Relaxed point defects in ScInSe2 (R-3m)

Each is one defect in a periodic cell, named by the atoms that it adds and removes. Nearby atoms may have rearranged, and its site needn't be the most stable one. Unless it was free, the lattice is the bulk crystal's, which may come from another functional.

One Sc vacancy (In16Sc15Se32), relaxed in r2SCAN+rVV10:
63
Lattice="7.7926 -4.4991 -7.6089 0 8.9981 -7.6089 0 0 22.8266" pbc="T T T"
In 7.78 -0.011 -11.382
In 5.893 3.402 -11.379
In 3.88 6.743 -11.382
Se 7.745 -2.032 -9.465
Se 2.113 7.724 -9.465
Se 5.834 1.091 -9.213
Se 3.862 4.507 -9.214
Sc 5.91 -1.122 -7.567
Sc 3.913 2.259 -7.608
Sc 1.984 5.68 -7.568
Se 5.901 3.407 -6.218
Se 5.717 -3.163 -5.657
Se 0.119 6.533 -5.657
In 6.024 1.18 -3.874
In 4.033 4.627 -3.874
Se 3.988 2.302 -1.751
Se 5.932 -1.123 -1.729
Se 1.994 5.699 -1.729
Sc 3.913 0.034 -0.222
Sc 1.986 3.372 -0.222
Sc 5.885 -3.348 -0.136
Sc 5.891 3.401 -0.069
Sc 0.043 6.771 -0.136
Se 1.909 1.102 1.166
Se 5.807 1.12 1.347
Se 3.873 4.469 1.347
Se 3.96 -2.162 1.378
Se 0.108 4.51 1.379
Se 7.741 -2.25 1.482
Se 1.922 7.829 1.482
Se 7.766 4.484 1.589
In 3.783 2.184 3.167
In 2.114 -0.929 3.575
In 0.253 2.295 3.575
In 5.81 -0.959 4.067
In 2.074 5.511 4.067
In 7.414 2.308 4.32
In 5.706 5.267 4.32
Se 0.081 0.047 6.003
Se 5.927 -3.263 6.129
Se 0.138 6.764 6.13
Se 7.765 0.049 6.293
Se 4.016 0.089 6.272
Se 2.086 3.434 6.272
Se 3.925 6.7 6.293
Se 6.092 3.517 6.695
Sc 3.938 -2.201 7.62
Sc 0.062 4.511 7.62
Sc 1.969 1.137 7.658
Sc 5.868 1.178 7.892
Sc 3.954 4.493 7.893
Se 5.879 -1.159 9.376
Se 3.84 2.217 9.396
Se 1.936 5.671 9.376
In 0.015 0.009 11.239
In 3.805 -0.135 11.47
In 1.785 3.363 11.47
Se 1.954 1.128 13.822
Sc 1.958 -1.092 15.377
Sc 0.033 2.242 15.377
Se 3.983 0.046 16.844
Se 2.031 3.426 16.843
In 1.917 1.107 19.01

One interstitial H atom (HIn12Sc12Se24, charge +1), loosely relaxed in r2SCAN+rVV10:
49
Lattice="-7.7926 2.2495 -7.6089 -1.9481 -7.8733 -7.6089 -9.7407 1.1248 7.6089" pbc="T T T"
Sc -9.752 -5.62 -15.198
In -9.745 -3.35 -11.433
Se -9.778 -5.595 -9.205
Se -11.721 -2.236 -9.176
Se -7.801 -2.193 -9.184
Se -5.874 -5.62 -9.141
Sc -7.843 -4.412 -7.689
Sc -15.596 -4.489 -7.594
Sc -11.706 -4.484 -7.632
Sc -3.957 -4.482 -7.61
Sc -9.755 -1.126 -7.624
Sc -5.867 -1.129 -7.596
Se -7.857 -6.724 -6.224
Se -3.921 -6.741 -6.093
Se -17.557 -3.358 -6.078
Se -9.765 -3.369 -6.096
Se -5.885 -3.38 -6.086
Se -13.661 -3.349 -6.098
Se -11.707 0.009 -6.115
Se -7.822 0.004 -6.072
H -8.631 -6.323 -4.926
In -13.674 -5.612 -3.916
In -11.722 -2.228 -3.926
In -7.808 -2.242 -3.87
In -15.609 -2.249 -3.812
In -3.92 -2.232 -3.797
In -9.771 1.135 -3.835
In -5.861 1.136 -3.803
In -5.811 -5.624 -3.732
In -13.631 1.074 -3.64
In -9.849 -5.577 -3.339
Se -9.797 -1.136 -1.584
Se -1.922 -1.123 -1.573
Se -11.696 -4.485 -1.548
Se -7.814 -4.484 -1.547
Se -13.664 -1.114 -1.541
Se -5.852 -1.083 -1.544
Se -15.593 2.252 -1.527
Se -11.713 2.264 -1.538
Sc -3.805 -0.051 -0.078
Sc -7.9 -0.01 -0.096
Sc -9.754 -3.345 0.014
Sc -5.856 -3.336 -0.019
Sc -11.709 0.01 -0.006
Se -11.729 -2.243 1.518
Se -7.814 -2.218 1.504
Se -13.66 1.13 1.532
Se -9.762 1.139 1.5
In -9.739 -1.097 3.644

One interstitial H atom (HIn12Sc12Se24, charge -1), loosely relaxed in r2SCAN+rVV10:
49
Lattice="-7.7926 2.2495 -7.6089 -1.9481 -7.8733 -7.6089 -9.7407 1.1248 7.6089" pbc="T T T"
In -9.817 -3.373 -11.463
Se -5.845 -5.652 -9.229
Se -9.767 -5.638 -9.182
Se -7.82 -2.232 -9.231
Se -11.68 -2.257 -9.071
Sc -7.795 -4.498 -7.709
Sc -15.584 -4.521 -7.577
Sc -11.677 -4.513 -7.585
Sc -13.645 -1.13 -7.564
Sc -9.719 -1.117 -7.596
Se -5.841 -3.37 -6.305
Se -7.794 -6.708 -6.119
Se -3.892 -6.728 -6.127
Se -9.708 -3.389 -6.12
Se -11.685 0.004 -6.058
Se -7.774 -0.003 -6.126
Se -17.556 -3.386 -6.046
Se -13.634 -3.394 -6.03
In -5.872 1.05 -3.86
In -13.674 -5.713 -3.81
In -9.679 -5.586 -3.847
In -11.565 -2.253 -3.811
In -15.571 -2.239 -3.827
In -9.744 1.127 -3.814
In -13.573 1.24 -3.808
In -5.818 -5.439 -3.71
In -4.083 -2.356 -3.703
In -7.603 -2.347 -3.723
H -5.858 -3.404 -3.501
Se -11.649 -4.508 -1.583
Se -13.596 -1.102 -1.629
Se -15.571 2.288 -1.585
Se -9.737 -1.117 -1.484
Se -5.847 -1.117 -1.464
Se -1.953 -1.122 -1.503
Se -11.683 2.242 -1.474
Se -7.81 -4.509 -1.45
Sc -13.63 -3.38 -0.108
Sc -15.587 0.011 -0.11
Sc -11.686 -6.746 -0.021
Sc -9.759 -3.363 0.03
Sc -11.692 -0.009 0.015
Sc -7.797 0.018 0.023
Sc -3.884 0.021 0.012
Se -11.733 -2.274 1.51
Se -13.675 1.095 1.503
Se -7.808 -2.235 1.579
Se -9.738 1.127 1.563
In -9.835 -1.112 3.8

One interstitial H atom (HIn12Sc12Se24, atomic moments summing to 0.7 μB), loosely relaxed in r2SCAN+rVV10:
49
Lattice="-7.7926 2.2495 -7.6089 -1.9481 -7.8733 -7.6089 -9.7407 1.1248 7.6089" pbc="T T T"
In -9.839 -3.343 -11.449
Se -9.797 -5.597 -9.272
Se -5.828 -5.582 -9.271
Se -11.734 -2.237 -9.19
Se -7.809 -2.2 -9.215
Sc -11.709 -4.478 -7.659
Sc -7.82 -4.48 -7.749
Sc -9.786 -1.108 -7.678
Sc -2.01 -7.843 -7.588
Sc -15.627 -4.487 -7.603
Sc -3.931 -4.478 -7.62
Sc -5.879 -1.135 -7.592
Se -7.813 -6.732 -6.325
Se -9.765 -3.365 -6.177
Se -11.725 0.035 -6.165
Se -3.985 -6.736 -6.109
Se -13.661 -3.356 -6.104
Se -5.914 -3.398 -6.114
Se -17.571 -3.348 -6.063
Se -7.859 -0.006 -6.071
In -13.567 -5.591 -3.866
In -7.873 -2.279 -3.886
In -11.74 -2.188 -3.909
In -9.854 1.159 -3.883
In -5.855 1.161 -3.864
In -6.106 -5.71 -3.814
In -3.96 -2.294 -3.82
In -15.563 -2.124 -3.805
In -9.673 -5.656 -3.712
In -13.69 1.342 -3.73
H -7.887 -6.731 -3.536
Se -5.882 -1.137 -1.659
Se -9.798 -1.126 -1.591
Se -1.944 -1.111 -1.605
Se -11.729 -4.479 -1.499
Se -7.836 -4.47 -1.505
Se -13.669 -1.103 -1.513
Se -15.652 2.254 -1.487
Se -11.725 2.256 -1.518
Sc -7.826 0.014 -0.128
Sc -3.919 0.019 -0.141
Sc -9.78 -3.342 -0.001
Sc -5.87 -3.342 -0.039
Sc -11.706 0.005 -0.011
Se -11.722 -2.228 1.53
Se -7.813 -2.19 1.465
Se -13.661 1.134 1.541
Se -9.735 1.137 1.46
In -9.75 -1.069 3.715

As in place of one Se atom (AsIn23Sc23Se45, charge -1), relaxed in r2SCAN+rVV10:
92
Lattice="9.7407 10.1229 0 11.6889 -2.2495 7.6089 11.6889 -4.4991 -7.6089" pbc="T T T"
Sc 21.433 5.615 -7.543
Se 15.583 0 -6.05
Se 17.522 3.364 -6.072
Se 9.748 -3.38 -6.018
Se 13.64 -3.376 -6.03
Se 21.433 3.367 -6.023
In 7.818 -2.258 -3.787
In 15.57 -2.253 -3.795
In 19.478 -2.254 -3.758
In 9.764 1.125 -3.801
In 13.616 1.102 -3.794
In 21.432 1.139 -3.794
In 17.548 1.164 -3.789
In 15.628 4.482 -3.785
In 27.252 4.493 -3.801
In 11.702 -2.292 -3.564
In 19.527 4.518 -3.571
In 23.351 4.524 -3.555
As 21.438 5.63 -1.619
Se 15.621 -4.491 -1.494
Se 19.49 -4.499 -1.488
Se 5.852 -1.115 -1.516
Se 9.739 -1.093 -1.503
Se 13.662 -1.096 -1.493
Se 17.541 -1.123 -1.491
Se 21.426 -1.133 -1.506
Se 25.331 -1.131 -1.517
Se 15.595 2.248 -1.494
Se 19.479 2.226 -1.495
Se 23.392 2.232 -1.503
Se 7.793 2.257 -1.503
Se 11.699 2.259 -1.498
Se 27.28 2.257 -1.514
Se 9.747 5.628 -1.496
Se 13.642 5.618 -1.503
Se 17.523 5.626 -1.5
Sc 13.611 -3.387 -0.023
Sc 17.541 -3.362 0.044
Sc 21.443 -3.391 0.045
Sc 25.317 -3.383 0.036
Sc 3.888 -0.008 0.036
Sc 7.79 0.001 0.034
Sc 11.698 0.012 0.035
Sc 15.603 -0.003 0.048
Sc 19.5 -0.003 0.042
Sc 23.374 -0.016 0.026
Sc 27.282 0.003 0.016
Sc 5.846 3.38 0.023
Sc 9.743 3.377 0.026
Sc 13.65 3.378 0.033
Sc 17.536 3.375 0.034
Sc 21.434 3.415 -0.023
Sc 25.335 3.373 0.031
Sc 29.241 3.373 0.041
Sc 19.519 6.738 -0.021
Sc 7.8 6.761 0.037
Sc 11.694 6.756 0.042
Sc 15.587 6.766 0.03
Se 11.695 -2.249 1.54
Se 21.439 1.137 1.549
Se 19.494 4.507 1.54
Se 23.376 4.503 1.539
Se 15.584 -2.252 1.568
Se 19.494 -2.251 1.582
Se 23.379 -2.241 1.556
Se 5.841 1.132 1.561
Se 9.741 1.126 1.562
Se 13.646 1.128 1.57
Se 17.551 1.131 1.574
Se 25.327 1.126 1.551
Se 7.793 4.5 1.564
Se 11.694 4.495 1.568
Se 15.597 4.505 1.568
Se 27.275 4.499 1.572
Se 13.651 7.868 1.551
Se 17.547 7.876 1.554
In 9.743 -1.126 3.827
In 13.631 -1.13 3.828
In 17.527 -1.126 3.83
In 19.506 2.253 3.816
In 23.388 2.256 3.815
In 17.554 5.633 3.818
In 21.435 5.628 3.816
In 25.313 5.621 3.831
In 13.63 5.664 3.827
In 11.694 2.245 3.857
In 15.595 2.251 3.852
Se 11.689 -0.017 6.12
Se 15.583 -0.004 6.112
Se 17.54 3.373 6.093
Se 19.492 6.753 6.11
Se 23.371 6.751 6.114

Ca in place of one Sc atom (CaIn23Sc22Se46, charge -1), relaxed in r2SCAN+rVV10:
92
Lattice="9.7407 10.1229 0 11.6889 -2.2495 7.6089 11.6889 -4.4991 -7.6089" pbc="T T T"
Se 15.607 0.028 -6.076
Se 17.537 3.375 -6.086
Se 9.606 -3.31 -6.016
Se 13.751 -3.306 -5.997
Se 21.427 3.219 -6.027
In 11.679 -2.265 -3.853
In 19.499 4.501 -3.881
In 23.36 4.499 -3.853
In 7.742 -2.234 -3.831
In 15.626 -2.219 -3.822
In 19.499 -2.234 -3.793
In 9.726 1.112 -3.798
In 13.644 1.115 -3.801
In 17.554 1.119 -3.798
In 21.441 1.072 -3.838
In 15.602 4.513 -3.813
Se 15.576 -4.488 -1.552
Se 11.686 2.232 -1.555
Se 27.241 2.248 -1.551
Se 9.738 5.614 -1.553
Se 19.484 -4.488 -1.54
Se 5.861 -1.119 -1.49
Se 9.737 -1.133 -1.535
Se 13.643 -1.125 -1.538
Se 17.548 -1.107 -1.505
Se 21.416 -1.105 -1.481
Se 25.325 -1.105 -1.515
Se 7.788 2.237 -1.539
Se 15.601 2.234 -1.548
Se 19.492 2.249 -1.535
Se 23.358 2.243 -1.542
Se 13.661 5.607 -1.546
Se 17.541 5.63 -1.536
Se 21.426 5.623 -1.535
Sc 13.625 -3.374 -0.004
Sc 17.519 -3.367 -0.008
Sc 25.337 -3.356 0.016
Sc 21.413 -3.348 0.018
Ca -0.001 -0.001 0
Sc 3.92 0.002 0.023
Sc 7.809 -0.006 0.017
Sc 11.688 -0.014 0
Sc 15.578 -0.005 0.008
Sc 19.474 0.015 0.028
Sc 23.374 0.016 0.016
Sc 27.265 0.006 -0.003
Sc 5.85 3.366 0.002
Sc 9.743 3.356 -0.017
Sc 13.643 3.356 -0.029
Sc 17.538 3.377 -0.009
Sc 21.429 3.387 -0.001
Sc 25.307 3.378 -0.018
Sc 29.197 3.37 -0.023
Sc 7.78 6.729 -0.017
Sc 11.703 6.722 -0.018
Sc 15.598 6.739 0.007
Sc 19.491 6.746 0.002
Se 15.575 -2.258 1.535
Se 11.69 -2.25 1.533
Se 19.455 -2.235 1.546
Se 9.759 1.129 1.541
Se 13.624 1.123 1.535
Se 17.516 1.138 1.547
Se 25.329 1.135 1.538
Se 7.791 4.477 1.514
Se 11.701 4.477 1.48
Se 15.568 4.48 1.505
Se 19.473 4.498 1.536
Se 23.379 4.506 1.533
Se 27.255 4.492 1.489
Se 13.633 7.859 1.54
Se 23.378 -2.242 1.553
Se 5.875 1.124 1.55
Se 21.431 1.14 1.554
Se 17.54 7.861 1.551
In 17.515 -1.141 3.812
In 11.676 2.3 3.837
In 15.563 2.254 3.798
In 19.473 2.258 3.8
In 23.391 2.26 3.797
In 13.617 5.606 3.792
In 17.491 5.591 3.821
In 25.375 5.606 3.83
In 15.585 8.997 3.804
In 9.757 -1.126 3.85
In 13.618 -1.129 3.878
In 21.437 5.638 3.852
Se 11.69 0.153 6.027
Se 19.365 6.679 5.996
Se 23.51 6.683 6.015
Se 15.579 -0.004 6.085
Se 17.51 3.345 6.076

P in place of one Se atom (In23PSc23Se45, charge -1), relaxed in r2SCAN+rVV10:
92
Lattice="9.7407 10.1229 0 11.6889 -2.2495 7.6089 11.6889 -4.4991 -7.6089" pbc="T T T"
Sc 11.688 -4.498 -7.595
Se 9.738 -3.37 -6.099
Se 13.642 -3.374 -6.102
Se 15.591 0.002 -6.096
Se 17.526 3.37 -6.105
Se 21.431 3.37 -6.103
In 7.832 -2.265 -3.883
In 15.549 -2.262 -3.919
In 21.43 1.17 -3.89
In 19.472 -2.249 -3.795
In 9.758 1.112 -3.843
In 13.609 1.087 -3.838
In 17.542 1.164 -3.823
In 15.628 4.489 -3.831
In 11.692 -2.375 -3.5
In 19.593 4.562 -3.512
In 23.27 4.563 -3.49
Se 15.597 -4.501 -1.53
Se 19.474 -4.496 -1.538
Se 5.852 -1.122 -1.546
Se 9.742 -1.112 -1.536
Se 13.642 -1.115 -1.529
Se 17.53 -1.123 -1.542
Se 21.424 -1.119 -1.548
Se 25.327 -1.125 -1.546
Se 7.793 2.248 -1.545
Se 11.689 2.248 -1.539
Se 15.586 2.246 -1.539
Se 19.472 2.242 -1.532
Se 23.381 2.245 -1.533
Se 27.269 2.26 -1.545
Se 9.741 5.62 -1.547
Se 13.638 5.621 -1.547
Se 17.526 5.623 -1.536
P 21.429 5.626 -1.533
Sc 13.577 -3.409 -0.044
Sc 17.533 -3.36 -0.007
Sc 21.43 -3.382 -0.004
Sc 25.321 -3.385 -0.005
Sc 3.888 -0.001 -0.007
Sc 7.786 -0.007 -0.008
Sc 11.691 0.004 0.002
Sc 15.597 -0.009 -0.004
Sc 19.486 -0.007 -0.008
Sc 23.371 -0.016 -0.004
Sc 27.281 0.011 -0.02
Sc 5.844 3.374 -0.025
Sc 9.736 3.377 -0.016
Sc 13.642 3.378 -0.02
Sc 17.524 3.376 -0.003
Sc 21.43 3.442 -0.044
Sc 25.327 3.369 0.001
Sc 29.235 3.377 -0.002
Sc 19.537 6.715 -0.042
Sc 7.799 6.767 -0.006
Sc 11.686 6.759 -0.007
Sc 15.576 6.767 -0.002
Se 15.579 -2.254 1.515
Se 11.686 -2.24 1.533
Se 19.479 -2.248 1.528
Se 23.376 -2.248 1.51
Se 5.845 1.13 1.518
Se 9.735 1.129 1.522
Se 13.643 1.13 1.52
Se 17.537 1.125 1.524
Se 21.425 1.129 1.505
Se 25.328 1.118 1.522
Se 7.787 4.499 1.514
Se 11.688 4.495 1.516
Se 15.58 4.503 1.523
Se 19.471 4.493 1.529
Se 23.383 4.495 1.533
Se 27.274 4.508 1.524
Se 13.637 7.876 1.506
Se 17.541 7.875 1.51
In 9.724 -1.123 3.796
In 13.64 -1.124 3.79
In 17.523 -1.137 3.788
In 19.494 2.244 3.786
In 23.378 2.245 3.784
In 11.688 2.254 3.808
In 15.585 2.255 3.802
In 17.534 5.64 3.789
In 21.428 5.626 3.795
In 25.33 5.624 3.796
In 13.617 5.665 3.786
In 15.543 8.989 3.765
Se 11.685 -0.001 6.068
Se 15.589 0.003 6.059
Se 17.536 3.372 6.059
Se 19.483 6.756 6.063
Se 23.377 6.752 6.063

Sb in place of one Se atom (In12SbSc12Se23, charge +1), relaxed in r2SCAN+rVV10:
48
Lattice="-7.7926 2.2495 -7.6089 -1.9481 -7.8733 -7.6089 -9.7407 1.1248 7.6089" pbc="T T T"
Sc -9.741 -5.621 -15.173
In -9.74 -3.301 -11.312
Sb -9.74 -5.631 -9.41
Se -5.797 -5.64 -9.123
Se -11.696 -2.21 -9.113
Se -7.774 -2.208 -9.114
Sc -15.602 -4.497 -7.606
Sc -11.748 -4.468 -7.6
Sc -7.725 -4.463 -7.601
Sc -13.647 -1.13 -7.572
Sc -9.729 -1.116 -7.565
Se -7.818 -6.726 -6.083
Se -13.667 -3.382 -6.058
Se -9.737 -3.405 -6.092
Se -3.889 -6.753 -6.002
Se -17.552 -3.391 -6.027
Se -5.823 -3.363 -6.042
Se -11.674 0.014 -6
Se -7.798 0.02 -6.002
In -13.63 -5.652 -3.817
In -9.742 -5.62 -3.788
In -5.854 -5.626 -3.783
In -15.613 -2.268 -3.784
In -11.696 -2.289 -3.771
In -7.796 -2.249 -3.785
In -3.871 -2.243 -3.783
In -13.676 1.139 -3.776
In -9.732 1.126 -3.784
In -5.779 1.09 -3.708
Se -11.714 2.24 -1.557
Se -11.686 -4.525 -1.515
Se -7.788 -4.495 -1.531
Se -5.812 -1.151 -1.501
Se -13.648 -1.126 -1.523
Se -9.76 -1.142 -1.546
Se -1.945 -1.124 -1.496
Se -15.605 2.265 -1.515
Sc -13.615 -3.371 0.02
Sc -9.749 -3.391 0.008
Sc -7.797 -0.063 0.015
Sc -15.575 0.022 0.024
Sc -11.694 -0.006 -0.005
Sc -3.887 0.005 0.044
Se -11.675 -2.245 1.522
Se -13.628 1.142 1.53
Se -9.737 1.134 1.527
Se -7.816 -2.271 1.555
In -9.756 -1.118 3.801

Sb in place of one Se atom (In23SbSc23Se45, charge -1), relaxed in r2SCAN+rVV10:
92
Lattice="9.7407 10.1229 0 11.6889 -2.2495 7.6089 11.6889 -4.4991 -7.6089" pbc="T T T"
Sc 21.432 5.618 -7.56
Se 17.5 3.35 -6.161
Se 15.576 0.003 -6.077
Se 9.749 -3.385 -6.033
Se 13.637 -3.376 -6.048
Se 21.435 3.37 -6.038
In 7.84 -2.268 -3.785
In 15.552 -2.257 -3.784
In 19.462 -2.248 -3.777
In 9.77 1.095 -3.792
In 13.604 1.083 -3.808
In 17.55 1.182 -3.805
In 21.431 1.154 -3.795
In 15.654 4.466 -3.814
In 27.201 4.499 -3.806
In 11.715 -2.141 -3.738
In 19.386 4.436 -3.727
In 23.488 4.454 -3.704
Sb 21.436 5.634 -1.853
Se 25.325 -1.137 -1.567
Se 15.634 -4.479 -1.473
Se 19.489 -4.496 -1.517
Se 5.856 -1.112 -1.549
Se 9.722 -1.081 -1.489
Se 13.673 -1.088 -1.478
Se 17.532 -1.129 -1.501
Se 21.414 -1.135 -1.541
Se 15.594 2.249 -1.514
Se 19.474 2.207 -1.495
Se 23.395 2.23 -1.508
Se 7.799 2.263 -1.511
Se 11.69 2.253 -1.511
Se 27.269 2.264 -1.549
Se 9.745 5.624 -1.525
Se 13.642 5.608 -1.546
Se 17.513 5.628 -1.502
Sc 13.668 -3.354 0.01
Sc 17.553 -3.367 0.04
Sc 21.44 -3.384 0.015
Sc 25.319 -3.377 0.003
Sc 3.892 -0.004 -0.003
Sc 7.779 0.012 0.025
Sc 11.694 0.017 0.031
Sc 15.603 0.008 0.037
Sc 19.495 -0.01 0.027
Sc 23.377 -0.006 -0.022
Sc 27.27 -0.013 -0.043
Sc 21.432 3.344 -0.003
Sc 5.843 3.379 0.01
Sc 9.741 3.384 0.017
Sc 13.645 3.376 0.007
Sc 17.531 3.372 0.023
Sc 25.341 3.373 0.028
Sc 29.234 3.37 -0.003
Sc 11.694 6.749 -0.004
Sc 7.798 6.754 -0.002
Sc 15.589 6.76 -0.01
Sc 19.456 6.773 0
Se 11.69 -2.253 1.526
Se 23.381 -2.215 1.483
Se 5.824 1.136 1.543
Se 21.443 1.103 1.544
Se 25.337 1.115 1.523
Se 7.787 4.509 1.546
Se 11.698 4.504 1.543
Se 15.585 4.508 1.547
Se 19.496 4.508 1.521
Se 23.37 4.498 1.526
Se 13.656 7.86 1.466
Se 19.507 -2.259 1.568
Se 15.611 -2.235 1.583
Se 9.735 1.135 1.556
Se 13.643 1.137 1.56
Se 17.554 1.134 1.564
Se 27.291 4.486 1.564
Se 17.512 7.891 1.562
In 9.742 -1.124 3.812
In 13.628 -1.124 3.811
In 17.555 -1.118 3.827
In 11.686 2.249 3.827
In 23.398 2.241 3.793
In 15.591 2.253 3.815
In 19.509 2.251 3.795
In 17.547 5.627 3.797
In 21.433 5.626 3.793
In 25.321 5.612 3.813
In 13.62 5.684 3.791
Se 11.688 -0.018 6.097
Se 15.583 -0.001 6.082
Se 17.547 3.36 6.055
Se 19.497 6.753 6.084
Se 23.367 6.754 6.084

Bi in place of one Se atom (BiIn12Sc12Se23, charge +1, atomic moments summing to 1.4 μB), relaxed in r2SCAN+rVV10:
48
Lattice="-7.7926 2.2495 -7.6089 -1.9481 -7.8733 -7.6089 -9.7407 1.1248 7.6089" pbc="T T T"
Sc -9.737 -5.616 -15.206
In -9.752 -3.248 -11.485
Bi -9.793 -5.671 -9.563
Se -5.836 -5.615 -9.114
Se -11.686 -2.213 -9.145
Se -7.774 -2.239 -9.106
Sc -15.598 -4.496 -7.622
Sc -11.774 -4.415 -7.567
Sc -9.731 -1.119 -7.6
Sc -7.706 -4.442 -7.534
Se -7.813 -6.738 -6.095
Se -9.747 -3.388 -6.093
Se -11.69 0.003 -6.071
Se -3.885 -6.748 -6.02
Se -17.556 -3.391 -6.049
Se -13.677 -3.359 -6.05
Se -5.812 -3.351 -6.026
Se -7.792 0.022 -6.02
In -9.806 1.079 -3.992
In -5.744 1.056 -3.889
In -13.631 -5.648 -3.812
In -9.746 -5.625 -3.825
In -5.853 -5.63 -3.765
In -11.692 -2.264 -3.781
In -7.804 -2.246 -3.763
In -3.855 -2.242 -3.768
In -13.649 1.139 -3.784
In -15.62 -2.265 -3.742
Se -11.694 -4.505 -1.538
Se -7.794 -4.498 -1.546
Se -13.639 -1.119 -1.546
Se -9.736 -1.139 -1.542
Se -5.808 -1.145 -1.54
Se -1.933 -1.114 -1.511
Se -15.592 2.25 -1.537
Se -11.691 2.269 -1.546
Sc -13.623 -3.362 0.001
Sc -9.747 -3.388 -0.009
Sc -5.863 -3.384 -0.009
Sc -7.768 -0.114 0.037
Sc -15.572 0.011 0.005
Sc -11.672 0.01 -0.035
Sc -3.892 0.008 0.008
Se -11.68 -2.232 1.487
Se -13.625 1.13 1.502
Se -9.713 1.145 1.482
Se -7.801 -2.288 1.559
In -9.76 -1.122 3.807

Bi in place of one Se atom (BiIn23Sc23Se45, charge -1), relaxed in r2SCAN+rVV10:
92
Lattice="9.7407 10.1229 0 11.6889 -2.2495 7.6089 11.6889 -4.4991 -7.6089" pbc="T T T"
Sc 21.433 5.619 -7.569
Se 17.498 3.349 -6.181
Se 13.636 -3.377 -6.055
Se 15.575 0.005 -6.081
Se 9.751 -3.386 -6.042
Se 21.437 3.371 -6.048
In 7.851 -2.27 -3.781
In 15.543 -2.262 -3.776
In 19.458 -2.246 -3.781
In 11.722 -2.096 -3.786
In 9.771 1.089 -3.783
In 13.603 1.081 -3.808
In 17.552 1.182 -3.805
In 21.434 1.164 -3.792
In 19.348 4.414 -3.777
In 15.659 4.462 -3.819
In 27.187 4.5 -3.803
In 23.532 4.434 -3.749
Bi 21.434 5.634 -1.9
Se 5.861 -1.111 -1.556
Se 21.412 -1.133 -1.551
Se 25.326 -1.136 -1.578
Se 27.266 2.266 -1.555
Se 13.644 5.604 -1.556
Se 15.637 -4.475 -1.459
Se 19.486 -4.495 -1.525
Se 9.718 -1.078 -1.476
Se 13.677 -1.087 -1.466
Se 17.53 -1.132 -1.501
Se 11.689 2.249 -1.511
Se 15.594 2.249 -1.516
Se 19.475 2.202 -1.491
Se 23.396 2.232 -1.503
Se 7.802 2.265 -1.508
Se 9.746 5.62 -1.534
Se 17.514 5.629 -1.497
Sc 27.267 -0.016 -0.054
Sc 17.558 -3.367 0.045
Sc 21.437 -3.381 0.004
Sc 25.323 -3.378 -0.008
Sc 13.684 -3.345 0.032
Sc 3.895 0 -0.014
Sc 7.777 0.016 0.029
Sc 11.695 0.017 0.036
Sc 15.606 0.012 0.04
Sc 19.494 -0.012 0.025
Sc 23.378 -0.002 -0.034
Sc 21.431 3.324 0.015
Sc 5.843 3.378 0.009
Sc 9.744 3.385 0.018
Sc 13.645 3.375 0.003
Sc 17.531 3.37 0.024
Sc 25.344 3.373 0.033
Sc 29.232 3.372 -0.014
Sc 11.695 6.744 -0.019
Sc 7.8 6.752 -0.012
Sc 15.59 6.757 -0.019
Sc 19.44 6.785 0.021
Se 13.656 7.86 1.442
Se 11.689 -2.251 1.534
Se 23.383 -2.212 1.463
Se 5.82 1.137 1.542
Se 21.444 1.088 1.547
Se 25.34 1.111 1.519
Se 7.787 4.512 1.543
Se 11.701 4.507 1.538
Se 15.582 4.51 1.543
Se 19.495 4.507 1.525
Se 23.37 4.495 1.532
Se 19.513 -2.26 1.567
Se 15.622 -2.228 1.594
Se 9.734 1.138 1.559
Se 13.644 1.14 1.561
Se 17.557 1.135 1.565
Se 27.298 4.483 1.566
Se 17.499 7.897 1.571
In 9.741 -1.122 3.811
In 13.63 -1.12 3.812
In 17.566 -1.116 3.827
In 19.509 2.248 3.793
In 23.402 2.234 3.789
In 11.685 2.251 3.82
In 15.592 2.254 3.805
In 17.545 5.625 3.796
In 21.433 5.626 3.791
In 25.325 5.612 3.811
In 13.621 5.69 3.783
Se 17.549 3.356 6.048
Se 11.688 -0.016 6.089
Se 15.588 0.002 6.072
Se 19.498 6.753 6.077
Se 23.369 6.754 6.075
